Relaxed structures from a DFT study of Cl at the coincidence interface of Rh(111) with two sheets of graphene

They can include metastable forms and reference structures, such as a clean host or a free molecule. Learned potentials proposed many of the starting structures, and made any amorphous part.

A slab (C64Rh91), relaxed in r2SCAN+rVV10 with the first 45 atoms held:
155
Lattice="9.3746 2.3196 0 -6.6962 6.9589 0 0 0 32.23" pbc="T T F"
C -3.356 3.497 9.67
C 5.347 3.485 9.67
C 4 3.873 9.671
C 6.356 4.457 9.671
C 3.663 5.233 9.67
C 4.673 6.205 9.671
C 5.68 2.144 9.925
C 3.005 2.914 9.928
C 7.684 4.075 9.928
C -2.361 4.456 9.925
C 2.336 5.615 9.925
C 4.34 7.546 9.928
C 4.676 1.186 10.109
C 3.344 1.572 10.128
C 7.012 1.767 10.12
C -0.698 2.72 10.128
C 8.012 2.727 10.109
C 1.674 3.304 10.109
C -1.03 4.066 10.109
C 1.343 4.65 10.12
C -2.7 5.798 10.12
C -4.032 6.185 10.109
C 2.008 6.963 10.109
C 3.008 7.923 10.128
C 2.346 0.584 10.385
C 0.992 0.979 10.434
C 0.657 2.349 10.385
C 9.347 2.323 10.385
C -0.012 5.023 10.369
C -0.347 6.391 10.406
C -1.7 6.785 10.369
C 0.67 7.366 10.369
Rh 0.968 2.531 12.643
Rh 9.034 2.502 12.643
Rh -0.329 4.842 12.638
Rh -4.348 7.182 12.643
Rh -1.699 7.15 12.638
Rh 0.985 7.182 12.638
Rh -1.703 2.513 12.715
Rh 3.668 2.546 12.715
Rh 6.334 2.536 12.712
Rh -3.027 4.827 12.712
Rh 5.01 4.845 12.739
Rh 2.348 4.853 12.712
Rh 3.69 7.157 12.715
C 3.976 3.842 6.537
C 6.321 4.422 6.532
C 4.981 4.809 6.501
C 4.646 6.163 6.531
C 5.651 2.103 6.606
C 4.311 2.489 6.589
C -2.05 3.069 6.581
C 6.655 3.069 6.585
C 2.637 4.229 6.588
C -2.385 4.423 6.598
C -3.724 4.809 6.58
C 2.302 5.582 6.605
C 3.307 6.549 6.585
C 0.963 0.943 6.705
C -0.377 1.33 6.678
C 3.307 1.524 6.657
C 1.968 1.91 6.681
C -0.712 2.683 6.652
C 7.994 2.683 6.654
C 1.633 3.263 6.656
C 0.294 3.649 6.672
C -0.041 5.002 6.676
C -1.381 5.388 6.664
C 0.964 5.968 6.668
C -4.059 6.161 6.651
C -5.398 6.548 6.677
C -1.715 6.742 6.676
C -3.054 7.129 6.672
C 0.629 7.322 6.678
C -0.711 7.709 6.669
C 2.973 7.901 6.653
C 1.633 8.288 6.673
Rh 5.012 1.739 14.85
Rh -1.675 4.08 14.85
Rh 0.987 4.06 14.84
Rh -3.033 6.403 14.84
Rh -0.346 6.392 14.841
Rh 2.319 6.397 14.85
Rh 1.006 8.713 14.84
Rh -0.337 1.749 14.86
Rh 2.325 1.747 14.86
Rh 3.661 4.064 14.859
Rh 6.361 4.068 14.859
Rh -5.705 6.401 14.86
Rh 5.008 6.404 14.859
Rh 0.992 0.98 17.025
Rh 3.676 0.979 17.021
Rh -3.028 3.3 17.02
Rh -0.35 3.305 17.021
Rh 2.332 3.3 17.024
Rh 5.011 3.301 17.021
Rh 7.687 3.3 17.024
Rh -4.365 5.618 17.023
Rh -1.687 5.619 17.014
Rh 0.992 5.618 17.014
Rh 3.671 5.617 17.02
Rh -0.347 7.939 17.014
Rh 2.327 7.934 17.02
Rh -1.684 2.524 19.218
Rh 0.991 2.525 19.221
Rh 3.668 2.526 19.219
Rh 6.352 2.523 19.214
Rh 9.031 2.527 19.221
Rh -0.348 4.845 19.213
Rh 2.328 4.846 19.214
Rh 5.01 4.846 19.211
Rh -3.023 4.85 19.214
Rh -4.365 7.168 19.221
Rh -1.686 7.167 19.213
Rh 0.994 7.165 19.213
Rh 3.672 7.169 19.219
Rh -0.347 1.754 21.418
Rh 2.334 1.755 21.418
Rh 5.012 1.754 21.413
Rh -1.685 4.073 21.413
Rh 0.994 4.075 21.413
Rh 3.673 4.074 21.413
Rh 6.35 4.073 21.413
Rh -5.702 6.392 21.418
Rh -3.022 6.392 21.413
Rh -0.345 6.393 21.412
Rh 2.333 6.393 21.413
Rh 5.012 6.392 21.413
Rh 0.993 8.712 21.413
Rh 0.994 0.981 23.585
Rh 3.673 0.981 23.585
Rh -3.024 3.3 23.584
Rh -0.346 3.302 23.585
Rh 2.333 3.301 23.586
Rh 5.011 3.3 23.584
Rh 7.689 3.3 23.586
Rh -4.363 5.62 23.586
Rh -1.684 5.62 23.586
Rh 0.993 5.621 23.586
Rh 3.672 5.621 23.583
Rh -0.346 7.939 23.586
Rh 2.332 7.939 23.585
Rh -1.686 2.528 25.734
Rh 0.993 2.529 25.734
Rh 3.671 2.529 25.734
Rh 6.348 2.529 25.734
Rh 9.028 2.529 25.734
Rh -3.025 4.847 25.734
Rh -0.347 4.848 25.735
Rh 2.332 4.849 25.734
Rh 5.01 4.848 25.733
Rh -4.365 7.168 25.734
Rh -1.687 7.168 25.735
Rh 0.993 7.168 25.735
Rh 3.672 7.168 25.734

A slab (C64ClRh91), relaxed in r2SCAN+rVV10 with the first 45 atoms held:
156
Lattice="9.3746 2.3196 0 -6.6962 6.9589 0 0 0 32.23" pbc="T T F"
C -3.356 3.497 9.67
C 5.347 3.485 9.67
C 4 3.873 9.671
C 6.356 4.457 9.671
C 3.663 5.233 9.67
C 4.673 6.205 9.671
C 5.68 2.144 9.925
C 3.005 2.914 9.928
C 7.684 4.075 9.928
C -2.361 4.456 9.925
C 2.336 5.615 9.925
C 4.34 7.546 9.928
C 4.676 1.186 10.109
C 3.344 1.572 10.128
C 7.012 1.767 10.12
C -0.698 2.72 10.128
C 8.012 2.727 10.109
C 1.674 3.304 10.109
C -1.03 4.066 10.109
C 1.343 4.65 10.12
C -2.7 5.798 10.12
C -4.032 6.185 10.109
C 2.008 6.963 10.109
C 3.008 7.923 10.128
C 2.346 0.584 10.385
C 0.992 0.979 10.434
C 0.657 2.349 10.385
C 9.347 2.323 10.385
C -0.012 5.023 10.369
C -0.347 6.391 10.406
C -1.7 6.785 10.369
C 0.67 7.366 10.369
Rh 0.968 2.531 12.643
Rh 9.034 2.502 12.643
Rh -0.329 4.842 12.638
Rh -4.348 7.182 12.643
Rh -1.699 7.15 12.638
Rh 0.985 7.182 12.638
Rh -1.703 2.513 12.715
Rh 3.668 2.546 12.715
Rh 6.334 2.536 12.712
Rh -3.027 4.827 12.712
Rh 5.01 4.845 12.739
Rh 2.348 4.853 12.712
Rh 3.69 7.157 12.715
Cl 1.737 1.716 3.815
C -3.357 3.599 6.545
C 5.347 3.596 6.535
C 5.013 4.951 6.508
C 3.672 5.337 6.545
C -1.682 1.858 6.627
C 4.341 2.631 6.605
C 3.003 3.017 6.647
C -2.017 3.211 6.603
C 6.688 3.211 6.59
C 2.669 4.369 6.609
C -3.692 4.952 6.614
C -5.032 5.339 6.643
C 3.339 6.691 6.605
C -0.009 0.119 6.73
C 4.677 1.279 6.675
C -0.344 1.472 6.724
C 7.022 1.859 6.659
C 2 2.052 6.738
C 0.66 2.438 6.748
C 0.326 3.79 6.715
C -1.014 4.177 6.679
C 1.331 4.757 6.678
C -1.349 5.53 6.696
C -2.689 5.918 6.686
C 0.996 6.11 6.687
C -0.344 6.498 6.714
C -5.365 6.69 6.736
C 2.001 7.077 6.668
C -3.024 7.271 6.723
C -0.68 7.851 6.683
C 1.666 8.431 6.694
C 2.335 0.698 6.756
Rh 5.012 1.739 14.849
Rh -1.675 4.08 14.849
Rh 0.987 4.059 14.839
Rh -3.033 6.403 14.839
Rh -0.346 6.392 14.84
Rh 2.319 6.397 14.849
Rh 1.006 8.713 14.839
Rh -0.337 1.749 14.86
Rh 2.325 1.746 14.859
Rh 3.661 4.064 14.858
Rh 6.362 4.068 14.858
Rh -5.705 6.401 14.859
Rh 5.008 6.404 14.858
Rh 0.992 0.98 17.024
Rh 3.676 0.979 17.02
Rh -3.028 3.3 17.02
Rh -0.35 3.305 17.02
Rh 2.332 3.3 17.023
Rh 5.011 3.301 17.02
Rh 7.687 3.3 17.023
Rh -4.365 5.617 17.023
Rh -1.687 5.619 17.013
Rh 0.992 5.618 17.013
Rh 3.671 5.617 17.02
Rh -0.347 7.939 17.013
Rh 2.327 7.934 17.02
Rh -1.684 2.524 19.217
Rh 0.991 2.525 19.22
Rh 3.668 2.526 19.218
Rh 6.352 2.523 19.213
Rh 9.031 2.527 19.22
Rh -0.348 4.845 19.212
Rh 2.328 4.846 19.213
Rh 5.01 4.846 19.21
Rh -3.023 4.85 19.213
Rh -4.365 7.168 19.22
Rh -1.686 7.167 19.212
Rh 0.994 7.165 19.212
Rh 3.672 7.169 19.218
Rh -0.347 1.754 21.416
Rh 2.334 1.755 21.416
Rh 5.012 1.754 21.411
Rh -1.685 4.073 21.411
Rh 0.994 4.075 21.412
Rh 3.673 4.074 21.412
Rh 6.35 4.073 21.411
Rh -5.702 6.392 21.416
Rh -3.022 6.392 21.412
Rh -0.345 6.393 21.41
Rh 2.333 6.393 21.412
Rh 5.012 6.392 21.411
Rh 0.993 8.712 21.412
Rh 0.994 0.981 23.584
Rh 3.673 0.981 23.584
Rh -3.024 3.301 23.582
Rh -0.346 3.302 23.584
Rh 2.333 3.302 23.584
Rh 5.011 3.3 23.582
Rh 7.689 3.3 23.584
Rh -4.362 5.62 23.584
Rh -1.684 5.62 23.585
Rh 0.993 5.621 23.585
Rh 3.672 5.621 23.582
Rh -0.346 7.939 23.585
Rh 2.332 7.94 23.584
Rh -1.686 2.528 25.733
Rh 0.993 2.529 25.732
Rh 3.671 2.529 25.732
Rh 6.349 2.529 25.732
Rh 9.028 2.529 25.732
Rh -3.025 4.848 25.732
Rh -0.347 4.848 25.733
Rh 2.332 4.849 25.732
Rh 5.01 4.848 25.732
Rh -4.365 7.168 25.732
Rh -1.687 7.168 25.733
Rh 0.993 7.168 25.733
Rh 3.672 7.168 25.732

A slab (C64ClRh91), relaxed in r2SCAN+rVV10 with the first 45 atoms held:
156
Lattice="9.3746 2.3196 0 -6.6962 6.9589 0 0 0 32.23" pbc="T T F"
C -3.356 3.497 9.67
C 5.347 3.485 9.67
C 4 3.873 9.671
C 6.356 4.457 9.671
C 3.663 5.233 9.67
C 4.673 6.205 9.671
C 5.68 2.144 9.925
C 3.005 2.914 9.928
C 7.684 4.075 9.928
C -2.361 4.456 9.925
C 2.336 5.615 9.925
C 4.34 7.546 9.928
C 4.676 1.186 10.109
C 3.344 1.572 10.128
C 7.012 1.767 10.12
C -0.698 2.72 10.128
C 8.012 2.727 10.109
C 1.674 3.304 10.109
C -1.03 4.066 10.109
C 1.343 4.65 10.12
C -2.7 5.798 10.12
C -4.032 6.185 10.109
C 2.008 6.963 10.109
C 3.008 7.923 10.128
C 2.346 0.584 10.385
C 0.992 0.979 10.434
C 0.657 2.349 10.385
C 9.347 2.323 10.385
C -0.012 5.023 10.369
C -0.347 6.391 10.406
C -1.7 6.785 10.369
C 0.67 7.366 10.369
Rh 0.968 2.531 12.643
Rh 9.034 2.502 12.643
Rh -0.329 4.842 12.638
Rh -4.348 7.182 12.643
Rh -1.699 7.15 12.638
Rh 0.985 7.182 12.638
Rh -1.703 2.513 12.715
Rh 3.668 2.546 12.715
Rh 6.334 2.536 12.712
Rh -3.027 4.827 12.712
Rh 5.01 4.845 12.739
Rh 2.348 4.853 12.712
Rh 3.69 7.157 12.715
Cl 2.972 5.171 3.729
C 5.309 3.573 6.544
C 4.974 4.926 6.533
C -1.721 1.832 6.602
C 4.305 2.606 6.597
C 2.966 2.994 6.638
C -2.055 3.186 6.589
C 6.649 3.185 6.582
C -3.396 3.572 6.551
C 2.631 4.345 6.639
C -3.73 4.925 6.607
C -5.07 5.311 6.641
C 3.636 5.312 6.582
C 3.302 6.665 6.642
C -0.047 0.092 6.692
C 2.297 0.673 6.693
C 4.64 1.254 6.655
C -0.382 1.446 6.672
C 6.984 1.833 6.656
C 1.963 2.027 6.69
C 0.623 2.413 6.694
C 0.289 3.766 6.7
C -1.051 4.152 6.666
C 1.294 4.731 6.706
C -1.386 5.504 6.689
C -2.726 5.891 6.663
C 0.959 6.084 6.72
C -0.38 6.471 6.721
C -5.404 6.664 6.691
C 1.964 7.051 6.7
C -3.06 7.245 6.681
C -0.716 7.825 6.681
C 1.628 8.403 6.692
Rh 5.012 1.739 14.849
Rh -1.675 4.08 14.849
Rh 0.987 4.059 14.839
Rh -3.033 6.403 14.839
Rh -0.346 6.392 14.84
Rh 2.319 6.397 14.849
Rh 1.006 8.713 14.839
Rh -0.337 1.749 14.86
Rh 2.325 1.746 14.859
Rh 3.661 4.064 14.858
Rh 6.362 4.068 14.858
Rh -5.705 6.401 14.859
Rh 5.008 6.404 14.858
Rh 0.992 0.98 17.024
Rh 3.676 0.979 17.02
Rh -3.028 3.3 17.02
Rh -0.35 3.305 17.02
Rh 2.332 3.3 17.023
Rh 5.011 3.301 17.02
Rh 7.687 3.3 17.023
Rh -4.365 5.618 17.023
Rh -1.687 5.619 17.013
Rh 0.992 5.618 17.014
Rh 3.671 5.617 17.02
Rh -0.347 7.939 17.013
Rh 2.327 7.934 17.02
Rh -1.684 2.524 19.218
Rh 0.991 2.525 19.22
Rh 3.668 2.526 19.218
Rh 6.352 2.523 19.213
Rh 9.031 2.527 19.22
Rh -0.348 4.845 19.212
Rh 2.328 4.846 19.213
Rh 5.01 4.846 19.211
Rh -3.023 4.85 19.213
Rh -4.365 7.168 19.22
Rh -1.686 7.167 19.212
Rh 0.994 7.165 19.213
Rh 3.673 7.169 19.218
Rh -0.347 1.754 21.416
Rh 2.334 1.755 21.417
Rh 5.012 1.754 21.412
Rh -1.685 4.073 21.412
Rh 0.994 4.075 21.412
Rh 3.673 4.074 21.412
Rh 6.35 4.073 21.411
Rh -5.702 6.392 21.417
Rh -3.022 6.392 21.412
Rh -0.345 6.393 21.41
Rh 2.333 6.393 21.412
Rh 5.012 6.392 21.412
Rh 0.993 8.712 21.412
Rh 0.994 0.981 23.584
Rh 3.673 0.981 23.584
Rh -3.024 3.301 23.582
Rh -0.346 3.302 23.584
Rh 2.333 3.301 23.584
Rh 5.011 3.3 23.582
Rh 7.689 3.3 23.585
Rh -4.362 5.62 23.584
Rh -1.684 5.62 23.585
Rh 0.993 5.621 23.585
Rh 3.672 5.621 23.582
Rh -0.346 7.939 23.585
Rh 2.332 7.939 23.584
Rh -1.686 2.528 25.733
Rh 0.993 2.529 25.733
Rh 3.671 2.529 25.733
Rh 6.348 2.529 25.733
Rh 9.028 2.529 25.733
Rh -3.025 4.848 25.733
Rh -0.347 4.848 25.733
Rh 2.332 4.849 25.732
Rh 5.01 4.848 25.732
Rh -4.365 7.168 25.733
Rh -1.687 7.168 25.734
Rh 0.993 7.168 25.733
Rh 3.672 7.168 25.733

A slab (C64Rh91), relaxed in r2SCAN+rVV10 with the first 45 atoms held:
155
Lattice="9.3746 2.3196 0 -6.6962 6.9589 0 0 0 32.23" pbc="T T F"
C -3.356 3.497 9.67
C 5.347 3.485 9.67
C 4 3.873 9.671
C 6.356 4.457 9.671
C 3.663 5.233 9.67
C 4.673 6.205 9.671
C 5.68 2.144 9.925
C 3.005 2.914 9.928
C 7.684 4.075 9.928
C -2.361 4.456 9.925
C 2.336 5.615 9.925
C 4.34 7.546 9.928
C 4.676 1.186 10.109
C 3.344 1.572 10.128
C 7.012 1.767 10.12
C -0.698 2.72 10.128
C 8.012 2.727 10.109
C 1.674 3.304 10.109
C -1.03 4.066 10.109
C 1.343 4.65 10.12
C -2.7 5.798 10.12
C -4.032 6.185 10.109
C 2.008 6.963 10.109
C 3.008 7.923 10.128
C 2.346 0.584 10.385
C 0.992 0.979 10.434
C 0.657 2.349 10.385
C 9.347 2.323 10.385
C -0.012 5.023 10.369
C -0.347 6.391 10.406
C -1.7 6.785 10.369
C 0.67 7.366 10.369
Rh 0.968 2.531 12.643
Rh 9.034 2.502 12.643
Rh -0.329 4.842 12.638
Rh -4.348 7.182 12.643
Rh -1.699 7.15 12.638
Rh 0.985 7.182 12.638
Rh -1.703 2.513 12.715
Rh 3.668 2.546 12.715
Rh 6.334 2.536 12.712
Rh -3.027 4.827 12.712
Rh 5.01 4.845 12.739
Rh 2.348 4.853 12.712
Rh 3.69 7.157 12.715
C 5.237 3.498 6.522
C 4.902 4.852 6.496
C 3.563 5.238 6.539
C 5.907 5.819 6.518
C 4.567 1.18 6.645
C -0.455 1.372 6.645
C 6.911 1.759 6.635
C 4.233 2.532 6.581
C 2.894 2.919 6.607
C -2.128 3.112 6.56
C 6.577 3.112 6.562
C -1.125 4.078 6.633
C 7.581 4.078 6.576
C 2.559 4.272 6.593
C -3.802 4.852 6.576
C -2.799 5.817 6.641
C 3.228 6.592 6.589
C 4.233 7.558 6.602
C 2.224 0.599 6.673
C 1.89 1.953 6.665
C 0.55 2.339 6.665
C 9.255 2.339 6.663
C 0.215 3.692 6.661
C 1.22 4.658 6.655
C -1.459 5.431 6.662
C 0.885 6.011 6.676
C -0.455 6.398 6.693
C -5.477 6.591 6.662
C 1.89 6.978 6.653
C -3.133 7.171 6.666
C -0.79 7.752 6.665
C 1.554 8.331 6.66
Rh 5.012 1.739 14.85
Rh -1.675 4.08 14.85
Rh 0.987 4.059 14.84
Rh -3.033 6.403 14.84
Rh -0.346 6.392 14.841
Rh 2.319 6.397 14.849
Rh 1.006 8.713 14.84
Rh -0.337 1.749 14.86
Rh 2.325 1.746 14.859
Rh 3.661 4.064 14.859
Rh 6.362 4.068 14.859
Rh -5.705 6.401 14.859
Rh 5.008 6.404 14.859
Rh 0.992 0.98 17.024
Rh 3.677 0.979 17.02
Rh -3.028 3.3 17.02
Rh -0.35 3.305 17.02
Rh 2.332 3.3 17.023
Rh 5.011 3.301 17.02
Rh 7.687 3.3 17.023
Rh -4.365 5.618 17.023
Rh -1.687 5.619 17.014
Rh 0.992 5.618 17.014
Rh 3.671 5.617 17.02
Rh -0.347 7.939 17.014
Rh 2.327 7.934 17.02
Rh -1.684 2.524 19.218
Rh 0.991 2.525 19.22
Rh 3.668 2.526 19.218
Rh 6.352 2.523 19.213
Rh 9.031 2.527 19.22
Rh -0.348 4.845 19.213
Rh 2.328 4.846 19.213
Rh 5.01 4.846 19.21
Rh -3.023 4.85 19.213
Rh -4.365 7.168 19.22
Rh -1.686 7.167 19.213
Rh 0.994 7.165 19.213
Rh 3.672 7.169 19.218
Rh -0.347 1.754 21.416
Rh 2.334 1.755 21.417
Rh 5.012 1.754 21.412
Rh -1.685 4.073 21.412
Rh 0.994 4.075 21.412
Rh 3.673 4.074 21.412
Rh 6.35 4.073 21.411
Rh -5.702 6.392 21.417
Rh -3.022 6.392 21.412
Rh -0.346 6.393 21.41
Rh 2.333 6.393 21.412
Rh 5.012 6.392 21.412
Rh 0.993 8.711 21.412
Rh 0.994 0.981 23.584
Rh 3.673 0.981 23.584
Rh -3.024 3.3 23.582
Rh -0.346 3.302 23.584
Rh 2.333 3.301 23.584
Rh 5.011 3.3 23.582
Rh 7.689 3.3 23.584
Rh -4.363 5.62 23.584
Rh -1.684 5.62 23.585
Rh 0.993 5.621 23.585
Rh 3.672 5.621 23.582
Rh -0.346 7.939 23.585
Rh 2.332 7.939 23.584
Rh -1.686 2.528 25.733
Rh 0.993 2.529 25.732
Rh 3.671 2.529 25.733
Rh 6.349 2.529 25.732
Rh 9.028 2.529 25.732
Rh -3.025 4.847 25.732
Rh -0.347 4.848 25.733
Rh 2.332 4.849 25.732
Rh 5.01 4.848 25.732
Rh -4.365 7.168 25.732
Rh -1.687 7.168 25.733
Rh 0.993 7.168 25.733
Rh 3.672 7.168 25.733
